Relaxed structures from a DFT study of these cases:
- Al on Zn's site with added H near the interface of amorphous Al2O3 on amorphous InGaZn4O7
- Al on Zn's site near the interface of amorphous Al2O3 on amorphous InGaZn4O7

They can include metastable forms and reference structures, such as a clean host or a free molecule. Learned potentials proposed many of the starting structures, and made any amorphous part.

A periodic cell (Al53Ga11In11O155Zn43, charge +1), relaxed in r2SCAN:
273
Lattice="11 0 0 0 11 0 0 0 25.5228" pbc="T T T"
O 2.173 0.322 0.022
Zn 3.56 4.396 0.045
Al 3.614 1.356 0.058
Zn 0.553 1.337 0.223
O 5.515 3.903 0.175
O 8.553 7.757 0.184
Al 10.68 4.585 0.353
Zn 2.256 6.963 0.368
Zn 10.515 7.905 0.422
Zn 5.086 8.645 0.387
Ga 6.642 0.511 0.514
O 7 9.739 0.595
In 7.551 5.823 0.655
O 3.203 8.839 0.796
Zn 8.615 2.329 1.423
O 6.018 7.203 1.443
O 2.993 5.603 1.451
O 3.95 1.89 1.714
O 10.418 1.575 1.855
O 6.869 1.386 2.125
O 7.751 4.009 2.078
O 10.847 4.488 2.147
O 0.866 7.614 2.085
In 7.745 8.466 2.137
In 5.69 3.208 2.28
Zn 4.463 6.526 2.388
Zn 1.349 5.716 2.583
O 8.73 6.635 2.603
Zn 2.349 8.906 2.632
Zn 10.709 10.921 2.828
O 9.53 9.387 3
Ga 3.049 0.97 3.061
O 1.67 10.696 3.064
Zn 0.334 2.805 3.178
O 4.884 4.893 3.349
Zn 10.475 7.686 3.507
O 3.796 7.916 3.628
In 8.937 4.841 3.655
O 6.949 9.574 3.695
Zn 6.334 0.608 3.834
O 2.163 2.455 3.819
O 4.415 10.986 3.807
O 5.451 2.502 4.419
Zn 5.225 8.999 4.45
O 1.935 5.486 4.461
Ga 8.655 10.02 4.647
O 10.203 3.405 4.723
In 3.423 3.878 4.676
O 10.29 0.182 4.83
O 0.954 8.404 4.82
Zn 5.747 5.789 4.857
O 9.941 6.354 5.098
Zn 2.625 7.307 5.087
Zn 1.07 10.37 5.201
O 7.565 5.032 5.302
O 7.66 0.447 5.376
O 6.373 7.407 5.624
Zn 4.347 0.636 5.659
In 0.365 4.868 5.777
Zn 9.445 1.6 5.927
O 8.921 8.683 5.905
Ga 8.149 6.887 5.966
O 2.492 0.338 6.149
O 4.646 4.693 6.114
In 6.457 3.261 6.176
O 4.981 9.783 6.23
In 10.806 8.021 6.57
O 1.825 3.643 6.69
O 3.308 7.704 6.85
Zn 6.618 10.783 6.9
Zn 1.536 1.705 7.003
O 5.44 1.472 7.077
O 8.225 2.514 7.148
Zn 5.397 8.147 7.267
Zn 2.956 9.65 7.308
O 0.868 9.563 7.405
O 0.544 6.235 7.471
O 10.732 1.53 7.605
O 8.68 6.876 7.829
Zn 4.68 5.142 7.997
O 6.229 4.016 8.217
Zn 2.342 6.834 8.233
O 6.715 9.568 8.404
Ga 1.971 3.882 8.548
Zn 4.229 1.222 8.574
Zn 9.712 2.9 8.552
O 5.668 6.75 8.605
Zn 0.089 10.86 8.588
Zn 6.987 2.311 8.755
Zn 7.308 5.575 8.779
O 2.57 2.168 8.906
O 3.855 10.332 8.923
Zn 10.22 5.788 8.957
O 3.119 5.174 9.152
In 8.293 8.525 9.217
O 0.382 4.084 9.427
O 8.789 4.491 9.397
O 9.555 10.134 9.654
O 2.211 7.785 9.839
O 5.697 1.385 9.942
Zn 5.65 10.231 10.048
O 8.564 2.041 10.071
O 1.167 0.014 10.238
O 10.309 7.097 10.458
Zn 5.561 7.256 10.452
O 7.605 7.116 10.633
In 2.828 9.625 10.657
Ga 8.556 0.353 10.769
In 2.146 1.731 10.986
Ga 8.392 3.683 11.114
Ga 1.032 7.285 11.111
Zn 3.439 5.12 11.226
O 4.734 8.827 11.227
O 7.218 10.24 11.23
O 6.577 3.915 11.346
Ga 5.394 2.478 11.378
Zn 0.344 4.432 11.389
Zn 10.829 10.065 11.37
O 3.696 3.201 11.524
O 3.477 0.318 11.796
Al 8.957 6.89 11.779
O 9.524 5.063 11.87
O 1.669 5.774 12.045
O 4.906 6.144 11.964
O 0.643 2.668 12.108
O 1.144 8.854 12.06
O 9.683 0.342 12.226
O 9.32 8.46 12.62
Zn 6.418 5.295 12.778
O 8.456 2.664 12.852
Zn 4.695 7.863 12.982
Zn 7.717 9.566 12.973
O 5.633 1.615 13.108
Ga 10.158 1.94 13.107
Al 4.105 0.527 13.402
O 8.019 6.297 13.483
Zn 10.952 8.581 13.681
Zn 9.634 5.249 13.867
O 2.97 7.533 13.855
Zn 4.293 3.263 14.045
Al 1.977 6.065 14.019
Ga 7.102 2.418 14.09
Zn 1.546 2.689 14.141
O 6.324 8.326 14.07
O 2.702 4.422 14.203
O 0.181 6.657 14.198
O 3.172 1.666 14.256
O 6.189 4.076 14.317
O 4.207 9.976 14.318
O 0.217 1.209 14.357
O 10.504 3.692 14.392
O 7.207 10.63 14.561
O 1.197 9.598 14.824
Al 7.57 7.331 14.926
Al 2.828 8.913 14.933
Al 5.778 9.764 15.234
Al 0.352 10.989 15.537
O 7.794 1.89 15.729
O 9.061 7.826 15.782
Al 8.112 0.178 15.949
O 9.696 10.415 15.929
Al 5.882 4.777 16.043
O 4.327 5.694 15.986
O 1.784 5.997 15.953
Al 0.155 6.717 16.034
O 4.577 3.243 16.124
Al 10.748 3.759 16.115
Al 2.942 4.439 16.127
O 1.481 3.244 16.24
O 6.817 6.37 16.166
O 5.323 0.159 16.527
O 10.076 5.408 16.55
O 3.165 8.408 16.576
O 6.39 8.904 16.672
O 0.888 0.534 17.037
O 7.379 4.148 16.968
Al 9.715 8.961 16.955
Al 4.822 1.782 17.085
O 0.313 8.181 17.066
O 9.829 2.856 17.24
Al 3.511 6.49 17.403
Al 1.606 1.989 17.522
Al 7.939 2.514 17.517
Al 8.541 5.348 17.535
O 7.726 0.043 17.702
Al 6.419 7.458 17.771
Al 1.908 8.646 17.831
O 3.275 1.529 17.922
O 3.047 4.728 17.91
Al 6.076 10.251 17.964
O 6.145 2.333 18.185
O 5.033 6.535 18.408
O 7.784 6.603 18.531
O 2.424 7.194 18.623
O 9.457 9.435 18.652
O 2.206 10.04 18.826
O 1.078 2.939 18.909
O 8.76 1.911 19.102
Al 10.183 3.07 19.107
O 9.171 4.582 19.087
O 5.961 8.815 19.051
Al 8.931 0.148 19.238
Al 3.322 0.342 19.243
O 5.083 0.131 19.313
Al 2.497 4.185 19.472
Al 5.732 3.098 19.706
O 6.453 4.693 20.04
O 3.932 3.11 20.088
O 1.128 5.292 20.069
Al 8.177 5.626 20.146
Al 5.189 5.933 20.07
O 0.717 8.41 20.128
Al 9.988 8.512 20.054
O 10.664 0.256 20.252
Al 2.02 6.96 20.333
Al 1.174 10.144 20.416
O 9.309 7.007 20.457
O 3.565 5.585 20.628
Al 5.033 8.649 20.562
O 7.744 10.801 20.551
O 2.441 0.425 20.782
Al 6.095 0.348 20.856
O 10.526 3.029 20.941
O 3.301 8.345 20.974
O 5.896 2.072 21.135
O 5.854 7.162 21.177
Al 0.566 4.359 21.427
O 9.516 9.192 21.643
Al 10.737 1.427 21.67
O 5.294 9.986 21.66
Al 4.245 2.637 21.838
O 2.187 3.76 22.047
O 8.373 5.546 22.022
O 1.827 6.644 22.141
Al 9.021 7.299 22.189
Al 8.393 10.484 22.228
O 0.947 10.067 22.351
O 9.226 1.127 22.522
Al 3.283 5.339 22.507
Al 2.346 0.321 22.576
O 3.958 1.151 22.765
O 4.711 4.087 22.809
Al 2.967 8.078 22.751
O 1.062 1.615 22.938
O 6.83 0.327 23.002
O 10.787 4.808 22.972
O 7.626 7.941 23.009
Al 5.969 7.224 23.08
O 4.207 6.836 23.154
Al 8.952 4.581 23.344
O 10.43 7.494 23.278
O 7.548 3.38 23.402
Al 10.61 9.314 23.371
Al 5.065 10.576 23.39
O 3.25 9.856 23.497
Al 7.898 1.661 23.558
Al 0.816 6.358 23.662
Al 1.64 3.262 23.779
O 8.957 9.948 23.898
Al 6.033 4.219 23.999
O 2.279 5.094 24.093
O 5.752 8.874 24.104
O 6.529 5.883 24.206
O 1.937 7.868 24.233
Al 7.693 8.893 24.561
O 3.021 2.738 24.761
Al 2.118 9.575 25.023
O 5.044 0.423 25.094
O 0.394 3.161 25.12
O 9.069 4.736 25.133
O 0.293 9.545 25.085
O 8.02 1.484 25.287
O 0.343 6.149 25.433

A periodic cell (Al53Ga11In11O155Zn43, net moment 1 μB), relaxed in r2SCAN:
273
Lattice="11 0 0 0 11 0 0 0 25.5228" pbc="T T T"
Al 3.621 1.346 0.045
Zn 3.561 4.386 0.048
Zn 0.56 1.33 0.232
O 5.512 3.884 0.164
O 8.562 7.749 0.173
Al 10.685 4.571 0.348
Zn 2.241 6.969 0.393
Zn 10.516 7.891 0.441
Zn 5.088 8.629 0.39
Ga 6.642 0.497 0.514
O 7.007 9.726 0.59
In 7.562 5.807 0.67
O 3.205 8.84 0.792
Zn 8.617 2.306 1.43
O 2.997 5.593 1.446
O 6.014 7.195 1.434
O 3.954 1.872 1.7
O 10.419 1.55 1.843
O 6.869 1.368 2.121
O 7.745 3.982 2.068
O 10.856 4.468 2.136
O 0.878 7.596 2.079
In 7.752 8.448 2.14
In 5.686 3.191 2.288
Zn 4.471 6.504 2.395
Zn 1.359 5.686 2.595
O 8.704 6.592 2.56
Zn 2.364 8.893 2.646
Zn 10.72 10.901 2.83
O 9.546 9.354 3.002
O 1.681 10.684 3.044
Ga 3.059 0.958 3.061
Zn 0.337 2.784 3.178
O 4.886 4.872 3.355
Zn 10.508 7.674 3.522
In 8.938 4.817 3.646
O 3.809 7.902 3.627
O 6.968 9.563 3.697
Zn 6.354 0.589 3.834
O 2.168 2.441 3.808
O 4.431 10.964 3.789
O 5.449 2.472 4.431
Zn 5.234 8.996 4.449
O 1.938 5.479 4.47
O 10.199 3.377 4.717
In 3.417 3.865 4.704
Ga 8.675 10.008 4.655
O 10.308 0.166 4.825
O 0.984 8.406 4.818
Zn 5.758 5.782 4.854
O 9.944 6.361 5.065
Zn 2.642 7.289 5.096
Zn 1.095 10.373 5.205
O 7.575 5.021 5.298
O 7.681 0.442 5.373
Zn 4.381 0.661 5.637
O 6.391 7.406 5.613
In 0.358 4.853 5.786
Zn 9.465 1.613 5.906
O 8.936 8.687 5.933
Ga 8.169 6.88 5.952
O 2.527 0.348 6.134
O 4.672 4.69 6.118
In 6.474 3.257 6.175
O 4.998 9.789 6.228
In 10.836 8.032 6.573
O 1.866 3.64 6.684
O 3.339 7.7 6.853
Zn 6.64 10.779 6.901
Zn 1.556 1.706 6.988
O 5.471 1.466 7.087
O 8.243 2.508 7.15
Zn 5.416 8.138 7.257
Zn 2.999 9.659 7.288
O 0.908 9.576 7.402
O 0.564 6.242 7.474
O 10.755 1.529 7.597
O 8.687 6.841 7.817
Zn 4.696 5.138 7.998
O 6.24 4.002 8.229
Zn 2.361 6.833 8.231
O 6.734 9.567 8.41
Zn 9.727 2.904 8.537
Ga 1.992 3.881 8.544
Zn 4.245 1.221 8.566
O 5.689 6.745 8.605
Zn 0.106 10.863 8.581
Zn 7.004 2.29 8.747
Zn 7.325 5.557 8.754
O 2.596 2.172 8.924
Zn 10.243 5.78 8.948
O 3.88 10.331 8.924
O 3.139 5.17 9.164
In 8.325 8.505 9.171
O 0.407 4.079 9.435
O 8.808 4.491 9.405
O 9.569 10.125 9.658
O 2.242 7.776 9.848
O 5.708 1.384 9.946
Zn 5.674 10.228 10.046
O 8.588 2.037 10.074
O 1.184 0.012 10.238
Zn 5.59 7.259 10.448
O 10.333 7.092 10.46
O 7.626 7.139 10.638
In 2.848 9.626 10.647
Ga 8.572 0.347 10.767
In 2.163 1.732 10.985
Ga 8.413 3.68 11.11
Ga 1.056 7.277 11.112
Zn 3.461 5.12 11.215
O 4.752 8.826 11.229
Zn 10.845 10.047 11.349
O 7.213 10.28 11.264
Ga 5.416 2.473 11.379
O 6.601 3.905 11.361
Zn 0.362 4.43 11.388
O 3.723 3.203 11.573
O 3.484 0.315 11.804
Al 8.978 6.894 11.769
O 9.541 5.065 11.875
O 4.926 6.143 11.964
O 0.662 2.665 12.121
O 1.688 5.771 12.061
O 1.16 8.847 12.062
O 9.707 0.325 12.224
O 9.337 8.452 12.633
Zn 6.439 5.295 12.774
O 8.48 2.661 12.863
Zn 4.707 7.862 12.973
Zn 7.733 9.56 12.971
O 5.644 1.613 13.121
Ga 10.174 1.92 13.094
Al 4.113 0.529 13.407
O 8.032 6.294 13.491
Zn 10.975 8.58 13.678
Zn 9.651 5.254 13.864
O 2.989 7.532 13.865
Zn 4.297 3.264 14.007
Al 1.996 6.065 14.02
Ga 7.116 2.417 14.09
Zn 1.552 2.694 14.138
O 6.332 8.322 14.073
O 2.714 4.422 14.216
O 0.207 6.662 14.22
O 3.176 1.665 14.265
O 6.202 4.073 14.317
O 4.219 9.979 14.323
O 0.211 1.223 14.38
O 10.536 3.714 14.401
O 7.223 10.619 14.57
O 1.213 9.605 14.825
Al 7.578 7.327 14.925
Al 2.842 8.917 14.933
Al 5.79 9.758 15.232
Al 0.364 10.991 15.543
O 7.804 1.884 15.735
O 9.056 7.829 15.794
O 9.711 10.414 15.937
Al 8.124 0.173 15.953
Al 5.896 4.771 16.035
O 4.344 5.686 15.99
O 1.818 6 15.976
Al 0.188 6.71 16.048
O 4.588 3.236 16.116
Al 10.767 3.764 16.12
Al 2.969 4.42 16.129
O 1.497 3.241 16.249
O 6.83 6.365 16.17
O 5.333 0.155 16.53
O 10.099 5.414 16.57
O 3.176 8.413 16.578
O 6.38 8.896 16.675
O 0.902 0.53 17.046
O 7.394 4.146 16.963
Al 9.725 8.957 16.955
Al 4.833 1.778 17.079
O 0.326 8.183 17.067
O 9.842 2.857 17.239
Al 3.507 6.479 17.394
Al 1.619 1.986 17.526
Al 7.952 2.516 17.512
Al 8.549 5.351 17.533
O 7.735 0.024 17.704
Al 6.42 7.451 17.769
Al 1.921 8.646 17.831
O 3.288 1.523 17.924
O 3.066 4.713 17.916
Al 6.081 10.243 17.965
O 6.157 2.329 18.18
O 5.031 6.536 18.408
O 7.784 6.597 18.535
O 2.425 7.187 18.618
O 9.47 9.427 18.653
O 2.219 10.036 18.83
O 1.088 2.931 18.915
O 8.771 1.901 19.093
Al 10.191 3.065 19.104
O 9.172 4.574 19.086
O 5.972 8.809 19.054
Al 8.938 0.139 19.234
Al 3.334 0.339 19.248
O 5.094 0.126 19.318
Al 2.509 4.179 19.48
Al 5.74 3.086 19.702
O 6.456 4.683 20.033
O 3.941 3.093 20.089
O 1.131 5.288 20.062
Al 8.179 5.62 20.145
Al 5.192 5.923 20.063
O 0.726 8.405 20.128
Al 9.997 8.503 20.053
O 10.673 0.251 20.25
Al 2.025 6.953 20.33
Al 1.181 10.139 20.419
O 9.322 6.995 20.453
O 7.754 10.793 20.547
O 3.569 5.57 20.62
Al 5.042 8.635 20.56
O 2.449 0.416 20.785
Al 6.107 0.337 20.867
O 10.527 3.024 20.936
O 3.31 8.329 20.97
O 5.911 2.064 21.132
O 5.862 7.147 21.172
Al 0.567 4.357 21.422
O 9.523 9.183 21.637
Al 10.742 1.423 21.667
O 5.301 9.97 21.658
Al 4.262 2.624 21.838
O 2.188 3.755 22.034
O 8.374 5.539 22.016
O 1.834 6.635 22.136
Al 9.029 7.291 22.185
Al 8.404 10.475 22.225
O 0.951 10.061 22.351
O 9.232 1.12 22.518
Al 3.287 5.326 22.504
Al 2.352 0.312 22.581
Al 2.976 8.063 22.75
O 3.968 1.137 22.758
O 4.719 4.078 22.8
O 1.069 1.611 22.924
O 6.836 0.318 22.985
O 10.786 4.804 22.962
O 7.633 7.935 23.001
O 4.216 6.821 23.145
Al 5.978 7.21 23.08
Al 8.951 4.576 23.342
O 10.44 7.484 23.267
O 7.551 3.37 23.393
Al 10.618 9.302 23.376
Al 5.07 10.555 23.389
O 3.258 9.839 23.486
Al 7.901 1.652 23.554
Al 0.825 6.349 23.663
Al 1.646 3.254 23.771
O 8.963 9.94 23.893
Al 6.036 4.209 24
O 2.281 5.08 24.082
O 5.756 8.86 24.1
O 6.541 5.872 24.201
O 1.949 7.852 24.232
Al 7.701 8.882 24.561
O 3.032 2.73 24.745
Al 2.123 9.562 25.018
O 5.048 0.408 25.082
O 0.401 3.151 25.107
O 9.074 4.725 25.125
O 0.3 9.524 25.083
O 8.016 1.47 25.28
O 0.344 6.138 25.425
O 2.175 0.318 25.5

A periodic cell (Al53Ga11In11O155Zn43, charge +1), relaxed in HSE06:
273
Lattice="11 0 0 0 11 0 0 0 25.5228" pbc="T T T"
Al 3.635 1.345 0.033
Zn 3.584 4.385 0.03
Zn 0.576 1.345 0.187
O 5.533 3.884 0.16
O 8.576 7.764 0.175
Al 10.711 4.59 0.32
Zn 2.276 6.959 0.332
Zn 10.54 7.906 0.396
Zn 5.109 8.641 0.363
Ga 6.663 0.505 0.491
In 7.593 5.835 0.645
O 7.02 9.735 0.573
O 3.218 8.833 0.765
Zn 8.636 2.317 1.4
O 3.022 5.612 1.424
O 6.042 7.205 1.422
O 3.976 1.873 1.69
O 10.449 1.572 1.832
O 6.89 1.373 2.099
O 7.785 4.007 2.057
O 10.892 4.492 2.103
O 0.88 7.612 2.083
In 7.761 8.464 2.114
In 5.737 3.206 2.255
Zn 4.486 6.53 2.371
Zn 1.381 5.716 2.557
O 8.715 6.62 2.581
Zn 2.373 8.903 2.597
Zn 10.708 10.92 2.805
Ga 3.074 0.977 3.041
O 9.539 9.376 2.983
O 1.691 10.7 3.05
Zn 0.352 2.824 3.153
O 4.906 4.89 3.318
Zn 10.492 7.688 3.502
In 8.942 4.843 3.644
O 3.813 7.919 3.618
O 6.968 9.569 3.665
O 4.422 0.021 3.834
Zn 6.339 0.638 3.839
O 2.199 2.464 3.8
O 5.556 2.536 4.365
O 1.959 5.482 4.449
Zn 5.274 8.968 4.449
In 3.453 3.893 4.615
Ga 8.655 9.998 4.628
O 10.227 3.444 4.681
O 10.286 0.165 4.811
O 0.966 8.407 4.835
Zn 5.778 5.741 4.855
O 9.958 6.355 5.073
Zn 2.643 7.318 5.081
Zn 1.081 10.369 5.125
O 7.595 5.024 5.303
O 7.67 0.409 5.385
O 6.376 7.38 5.613
Zn 4.283 0.53 5.703
In 0.385 4.871 5.751
O 8.931 8.66 5.88
Zn 9.42 1.524 5.968
Ga 8.155 6.874 5.95
O 4.643 4.655 6.087
O 2.429 0.277 6.192
In 6.455 3.22 6.171
O 5.01 9.739 6.221
In 10.804 8.003 6.554
O 1.775 3.626 6.711
O 3.287 7.689 6.868
Zn 6.6 10.769 6.905
O 5.395 1.451 7.043
Zn 1.513 1.695 7.023
O 8.206 2.483 7.157
Zn 5.371 8.115 7.263
Zn 2.864 9.605 7.381
O 0.522 6.216 7.456
O 0.828 9.465 7.515
O 10.707 1.483 7.624
O 8.67 6.873 7.818
Zn 4.672 5.127 7.978
O 6.223 4.005 8.183
Zn 2.303 6.819 8.251
O 6.718 9.577 8.432
Zn 4.221 1.209 8.579
Zn 9.705 2.873 8.572
Ga 1.95 3.866 8.557
O 5.671 6.729 8.606
Zn 0.066 10.825 8.621
Zn 7.309 5.555 8.743
Zn 6.987 2.33 8.783
O 2.55 2.153 8.915
O 3.838 10.319 8.932
Zn 10.217 5.775 8.971
O 3.111 5.152 9.133
In 8.285 8.509 9.189
O 0.371 4.074 9.445
O 8.776 4.479 9.404
O 9.521 10.109 9.684
O 5.684 1.396 9.939
O 2.24 7.758 9.874
O 8.561 2.034 10.095
Zn 5.653 10.231 10.072
O 1.171 10.992 10.259
O 10.337 7.07 10.479
Zn 5.574 7.243 10.456
O 7.625 7.144 10.636
In 2.831 9.611 10.671
Ga 8.552 0.348 10.796
In 2.149 1.707 10.993
Ga 8.393 3.678 11.13
Ga 1.052 7.268 11.138
Zn 3.449 5.104 11.234
O 4.735 8.814 11.225
O 7.184 10.307 11.296
Ga 5.388 2.463 11.393
O 6.582 3.889 11.371
Zn 0.345 4.419 11.412
Zn 10.82 10.027 11.37
O 3.691 3.181 11.505
O 3.48 0.305 11.807
Al 8.97 6.894 11.778
O 9.518 5.057 11.881
O 4.92 6.134 11.967
O 0.654 2.648 12.111
O 1.68 5.756 12.067
O 1.151 8.838 12.072
O 9.705 0.333 12.224
O 9.337 8.455 12.627
Zn 6.429 5.284 12.795
O 8.478 2.656 12.875
Zn 4.699 7.858 12.984
Zn 7.721 9.553 12.986
O 5.631 1.621 13.128
Ga 10.175 1.917 13.104
Al 4.106 0.523 13.412
O 8.026 6.301 13.495
Zn 10.972 8.572 13.702
Zn 9.654 5.266 13.879
O 2.981 7.533 13.874
Al 2.001 6.059 14.045
Ga 7.117 2.411 14.104
Zn 4.306 3.24 14.089
O 6.33 8.327 14.078
Zn 1.548 2.695 14.157
O 2.726 4.42 14.225
O 0.209 6.659 14.229
O 3.168 1.66 14.253
O 6.204 4.064 14.336
O 4.215 9.979 14.335
O 0.207 1.222 14.388
O 10.545 3.719 14.403
O 7.221 10.623 14.582
O 1.212 9.611 14.84
Al 7.571 7.334 14.938
Al 2.836 8.915 14.948
Al 5.789 9.762 15.244
Al 0.364 10.998 15.557
O 7.807 1.879 15.746
O 9.053 7.837 15.792
O 9.712 10.417 15.947
Al 8.121 0.169 15.968
O 4.344 5.679 16.001
O 1.813 5.99 15.976
O 4.596 3.231 16.147
Al 10.775 3.771 16.123
Al 2.965 4.43 16.145
Al 5.9 4.772 16.055
Al 0.192 6.708 16.057
O 6.82 6.367 16.171
O 1.502 3.247 16.257
O 5.342 0.156 16.541
O 10.098 5.417 16.566
O 3.17 8.402 16.585
O 6.385 8.894 16.678
O 7.4 4.15 16.97
Al 9.727 8.958 16.957
O 0.904 0.548 17.05
Al 4.848 1.773 17.11
O 0.324 8.177 17.071
O 9.846 2.881 17.245
Al 3.522 6.482 17.407
Al 1.628 1.994 17.536
Al 7.965 2.522 17.518
Al 8.566 5.337 17.547
O 7.741 0.016 17.714
Al 6.432 7.448 17.771
Al 1.918 8.637 17.839
O 3.295 1.522 17.934
O 3.071 4.722 17.924
Al 6.093 10.238 17.968
O 6.173 2.335 18.196
O 5.042 6.54 18.414
O 7.795 6.59 18.53
O 2.432 7.184 18.622
O 9.482 9.43 18.654
O 2.22 10.033 18.825
O 1.098 2.941 18.918
O 8.792 1.896 19.082
Al 10.203 3.066 19.106
O 9.182 4.574 19.1
O 5.986 8.807 19.055
Al 8.949 0.137 19.233
Al 3.34 0.327 19.241
O 5.101 0.122 19.311
Al 2.521 4.184 19.484
Al 5.752 3.099 19.712
O 6.466 4.693 20.042
O 3.956 3.11 20.094
O 1.15 5.288 20.07
Al 8.188 5.628 20.145
Al 5.205 5.932 20.069
O 0.738 8.407 20.127
Al 10.01 8.511 20.053
O 10.682 0.248 20.249
Al 2.043 6.952 20.331
O 9.318 7.012 20.45
Al 1.189 10.142 20.412
O 7.766 10.802 20.548
O 3.585 5.578 20.627
Al 5.059 8.642 20.559
O 2.458 0.416 20.775
Al 6.117 0.344 20.851
O 10.545 3.02 20.938
O 3.329 8.333 20.964
O 5.915 2.066 21.132
O 5.874 7.156 21.176
Al 0.585 4.351 21.419
O 9.534 9.19 21.638
Al 10.761 1.418 21.662
O 5.315 9.984 21.65
Al 4.271 2.633 21.837
O 2.206 3.758 22.036
O 8.393 5.548 22.014
O 1.854 6.639 22.13
Al 9.039 7.298 22.18
Al 8.418 10.487 22.219
O 0.962 10.075 22.342
O 9.25 1.123 22.516
Al 3.302 5.333 22.499
Al 2.366 0.318 22.564
Al 2.997 8.068 22.735
O 3.975 1.147 22.756
O 4.731 4.079 22.81
O 1.085 1.613 22.922
O 6.852 0.326 22.985
O 10.804 4.812 22.955
O 7.649 7.929 23.007
O 4.231 6.827 23.148
Al 5.992 7.215 23.074
Al 8.973 4.586 23.333
O 10.452 7.492 23.258
O 7.575 3.381 23.396
Al 10.63 9.309 23.352
Al 5.084 10.57 23.374
Al 7.917 1.66 23.539
O 3.271 9.851 23.475
Al 0.836 6.356 23.637
Al 1.663 3.262 23.76
O 8.977 9.944 23.884
Al 6.059 4.215 23.995
O 2.3 5.09 24.079
O 5.774 8.87 24.083
O 6.55 5.878 24.209
O 1.957 7.87 24.203
Al 7.714 8.89 24.546
O 3.026 2.729 24.756
Al 2.136 9.571 24.992
O 5.065 0.414 25.075
O 0.407 3.164 25.085
O 9.095 4.75 25.116
O 0.315 9.54 25.061
O 8.034 1.479 25.264
O 0.369 6.156 25.407
O 2.192 0.315 25.517
